Relaxed surfaces of AgCuHgSiS4 (I-4)

Miller indices refer to the conventional cell with roughly a = 5.6 Å, c = 10.8 Å. A slab's termination, or an adsorbate's site, needn't be the most stable one. Unless it was free, the lattice is the bulk crystal's, which may come from another functional.

A (101) slab (6 Ag, 6 Cu, 6 Hg, 24 S and 6 Si atoms), relaxed in r2SCAN+rVV10 with the first 18 atoms held:
48
Lattice="6.5911 0 0 -1.9156 10.0701 0 0 0 29.15" pbc="T T F"
Hg 0.958 2.616 12.117
Hg 3.296 7.651 12.117
S -0.172 4.767 13
S 2.166 9.802 13
Cu 4.253 4.146 13.346
Cu 0 9.181 13.346
S 0.673 0.897 14.027
S 3.011 5.932 14.027
Si 5.211 0.641 14.575
Si 0.958 5.676 14.575
S 4.253 2.519 14.943
S 0 7.554 14.943
Ag 1.916 2.171 15.804
Ag 4.253 7.206 15.804
S 0.992 4.451 16.33
S 3.33 9.486 16.33
Hg 5.211 3.701 17.033
Hg 0.958 8.736 17.033
S 2.048 3.969 8.001
S 4.588 8.739 7.95
Hg 2.779 1.75 8.213
S 5.198 4.946 8.792
Cu 0.11 3.346 9.035
Cu 2.767 8.148 8.985
S 1.082 9.627 9.036
Si -1.06 9.476 9.609
Si 3.317 4.648 9.654
S 0.005 1.373 10.085
S 2.196 6.408 10.168
Ag -0.266 5.944 10.742
Ag 4.203 0.999 10.821
S 3.355 3.333 11.365
S -0.915 8.334 11.423
S 4.017 5.812 17.866
S 1.803 0.857 17.975
Cu 6.198 0.258 18.225
Cu 1.866 5.146 18.358
S 0.583 6.985 18.901
S 4.985 2.014 19.014
Si 2.903 1.893 19.536
Si 5.12 6.594 19.537
S 4.027 8.524 19.707
S 2.068 3.705 20.087
Ag -0.381 3.765 20.328
Ag 1.652 8.576 20.421
Hg -0.956 9.706 20.923
S 2.977 0.734 21.43
S 5.085 5.692 21.353

A (001) slab (3 Ag, 3 Cu, 3 Hg, 12 S and 3 Si atoms), relaxed in r2SCAN+rVV10 with the first 10 atoms held:
24
Lattice="5.5513 0 0 0 5.5513 0 0 0 30.2842" pbc="T T F"
Cu 0 0 12.495
Ag 2.776 2.776 12.495
S 1.097 1.475 13.843
S 4.455 4.076 13.843
Hg 2.776 0 15.142
Si 0 2.776 15.142
S 4.251 1.679 16.441
S 1.3 3.872 16.441
Ag 0 0 17.789
Cu 2.776 2.776 17.789
Ag 0 0 8.123
S 1.849 1.398 8.496
S 3.703 4.154 8.496
Si 2.776 0 9.839
Hg 0 2.776 9.775
S 4.083 1.096 11.146
S 1.469 4.455 11.146
S 1.656 1.293 19.138
S 3.895 4.258 19.138
Si 2.776 0 20.434
Hg 0 2.776 20.541
S 3.853 1.257 21.82
S 1.698 4.294 21.82
Cu 0 0 21.936

A (112) slab (4 Ag, 4 Cu, 4 Hg, 16 S and 4 Si atoms), relaxed in r2SCAN+rVV10 with the first 12 atoms held:
32
Lattice="6.5911 0 0 0 7.8507 0 0 0 26.8847" pbc="T T F"
Cu 4.253 0 11.243
Si 0.958 1.963 11.243
Ag 4.253 3.925 11.243
Hg 0.958 5.888 11.243
S 0.992 2.107 13.378
S 4.253 7.583 13.507
S 4.082 4.193 13.738
S 0.673 5.744 13.808
Ag 1.916 0 14.396
Hg 5.211 1.963 14.396
Cu 1.916 3.925 14.396
Si 5.211 5.888 14.396
S 2.543 7.566 7.064
S 2.267 4.236 7.281
S 5.384 5.672 7.277
Hg 2.815 1.957 8.068
Si 3.455 5.878 8.086
Ag 0.349 7.353 8.232
Cu 0.305 4.45 8.314
S 3.352 6.026 10.228
S 6.569 3.647 10.358
S 6.405 0.29 10.537
S 3.003 1.821 10.664
S 5.211 6.082 16.532
S 1.904 3.616 16.653
S 1.753 0.321 16.949
Cu 6.176 0.173 16.966
S 4.86 1.904 16.967
Hg 2.626 5.898 17.083
Ag 6.138 3.939 17.26
Si 2.882 2.027 17.866
S 2.842 2.268 19.81

A (103) slab (4 Ag, 4 Cu, 4 Hg, 16 S and 4 Si atoms), relaxed in r2SCAN+rVV10 with the first 12 atoms held:
32
Lattice="5.5513 0 0 -2.7756 9.8677 0 0 0 26.078" pbc="T T F"
S 1.679 6.056 11.085
Cu 2.776 8.024 11.431
S 1.3 9.673 11.98
Hg 0 1.919 12.176
S 3.872 3.861 12.481
Ag 0 5.682 12.921
S -1.3 7.822 13.157
Si 0 9.445 13.665
S 1.679 1.371 14.064
Cu 2.776 3.34 14.41
S 1.3 4.989 14.959
Hg 2.776 7.103 15.155
S 1.451 7.423 7.343
S 4.571 1.011 7.731
Si 2.331 8.978 8.345
S 3.932 4.461 8.893
Cu -0.287 2.667 9.031
Hg -0.014 6.327 9.025
S -1.582 8.655 9.585
Ag 3.103 0.557 9.705
S 1.575 2.561 10.215
Si 2.783 4.286 10.691
S 1.141 9.082 15.447
S 4.394 3.079 15.996
Ag 0.301 0.807 16.208
Si 0.046 4.742 16.706
Cu -0.422 8.779 17.023
S -1.048 6.594 17.059
Hg 2.844 2.066 17.565
Ag 2.722 5.541 18.199
S 1.458 0.346 18.384
S 0.851 4.173 18.541

A (102) slab (6 Ag, 6 Cu, 6 Hg, 24 S and 6 Si atoms), relaxed in r2SCAN+rVV10 with the first 16 atoms held:
48
Lattice="5.5513 0 0 0 15.3429 0 0 0 24.3804" pbc="T T F"
S 1.475 3.791 11.031
S 1.097 15.117 11.137
Ag 2.776 1.646 11.215
Si 2.776 5.482 11.215
Cu 2.776 9.317 11.215
Hg 2.776 13.153 11.215
S 1.679 7.319 11.257
S 1.3 11.041 11.433
S 4.251 9.454 12.947
Hg 0 3.473 13.13
S 3.872 5.437 13.052
Ag 0 7.309 13.13
Si 0 11.144 13.13
Cu 0 14.98 13.13
S 4.455 12.982 13.173
S 4.076 1.361 13.349
S 1.053 3.649 6.995
S 1.855 11.419 7.002
S 1.368 8.013 7.251
S 1.256 15.068 7.547
Ag 2.104 5.686 7.762
Hg 2.627 2.121 7.905
Si 2.363 9.683 7.979
Cu 2.513 13.299 7.993
Ag 0.391 11.327 9.029
Cu 0.235 3.672 9.088
S 4.371 13.335 9.187
Si 0.053 15.109 9.247
Hg 5.513 7.249 9.285
S 3.987 9.549 9.278
S 4.533 1.637 9.384
S 4.01 5.291 9.456
S 1.593 15.054 14.783
S 1.022 11.19 15.009
Si 2.838 1.451 15.124
S 1.73 3.31 15.076
Hg 2.826 9.482 15.1
Cu 2.869 5.291 15.151
S 1.399 7.097 15.249
Ag 3.023 12.901 15.371
Si 5.186 7.118 16.339
Ag 5.245 3.191 16.431
Hg 5.51 14.389 16.489
Cu 4.935 10.938 16.578
S 3.815 1.281 16.947
S 4.243 5.424 16.972
S 4.331 8.862 17.104
S 4.194 12.729 17.569

A (215) slab (7 Ag, 7 Cu, 7 Hg, 28 S and 7 Si atoms), relaxed in r2SCAN+rVV10 with the first 23 atoms held:
56
Lattice="10.2507 0 0 -2.7349 9.8791 0 0 0 27.3768" pbc="T T F"
S 6.768 1.592 11.586
Si 4.854 2.546 11.67
S 6.43 8.628 12.034
S -1.459 5.287 12.121
Cu 4.238 9.253 12.073
Hg 6.357 6.082 12.476
S 0.433 1.749 12.552
Ag 8.476 2.91 12.879
S -0.476 8.663 13.197
Si -2.39 9.617 13.281
S 1.92 5.82 13.645
S 4.282 2.479 13.732
Cu -0.271 6.445 13.684
Hg 1.848 3.273 14.087
S 3.439 8.82 14.163
Ag 3.967 0.102 14.49
S 5.265 5.855 14.808
Si 3.351 6.809 14.893
S 7.661 3.012 15.256
Cu 5.47 3.637 15.296
S 7.288 9.55 15.343
Hg 7.589 0.465 15.698
S -1.071 6.011 15.775
S 2.339 7.532 6.882
S 6.867 0.314 7.607
S 5.549 7.091 7.955
Cu 0.659 7.563 8.128
Si 3.743 8.14 8.294
Ag 4.717 0.871 8.546
S 7.945 4.463 8.685
Hg 7.564 2.093 9.137
Cu 5.963 5.354 9.254
S -0.935 7.4 9.492
S 0.969 4.414 9.629
Ag 6.886 8.053 9.708
Si -0.888 5.3 10.055
S 3.393 1.53 10.436
S 3.21 8.02 10.438
Cu 1.468 2.643 10.799
Hg 0.821 8.732 10.937
S 4.843 4.58 10.993
Ag 2.506 5.635 11.139
Ag 7.035 7.17 15.751
Cu 1.222 0.974 16.388
S 0.813 3.115 16.434
Si 9.098 3.978 16.539
Hg 0.592 7.518 16.822
S 3.128 0.076 16.905
S 3.015 6.915 16.994
S 4.481 3.055 17.303
Ag 2.546 4.576 17.374
S 6.608 0.402 18.016
Si 4.591 1.03 18.285
Hg 6.553 3.427 18.395
S 8.801 4.042 18.629
S 4.044 1.128 20.181

A (121) slab (5 Ag, 5 Cu, 5 Hg, 20 S and 5 Si atoms), relaxed in r2SCAN+rVV10 with the first 14 atoms held:
40
Lattice="6.5911 0 0 0.4222 10.242 0 0 0 26.2393" pbc="T T F"
S 5.668 1.748 10.927
Hg 3.296 0.752 11.184
S 4.675 5.136 11.2
Ag 2.338 4.417 11.788
S 3.433 8.569 12.034
Si 1.38 8.082 12.392
Cu 6.591 1.504 12.997
S 2.166 2.215 12.992
S 1.414 6.165 13.344
Hg 5.633 5.169 13.601
S 0.422 9.553 13.617
Ag 4.676 8.834 14.205
S 5.349 2.744 14.451
Si 3.296 2.257 14.809
S 5.498 9.971 6.863
S 4.475 3.597 8.119
Si 4.005 9.391 8.069
S 3.818 7.313 8.318
S 2.082 0.424 8.833
Cu 2.654 2.553 8.821
Ag 6.05 0.025 9.097
Hg 1.712 6.419 9.34
S 1.07 4.024 9.528
Si 5.52 3.652 9.875
Cu 4.607 7.305 10.486
S 6.821 8.088 10.586
S 4.549 6.62 15.45
Cu 2.325 6.068 15.455
S 3.359 0.388 15.81
S 2.08 3.696 15.883
Hg 1.071 9.902 15.948
Ag 6.375 2.854 16.912
S 1.134 7.173 17.009
Si 5.668 6.813 17.323
Cu 5.278 10.16 17.43
Hg 3.714 4.191 17.49
S 0.246 0.7 18.124
S 5.705 4.916 18.446
Ag 2.449 9.043 18.351
S 4.774 8.239 18.576
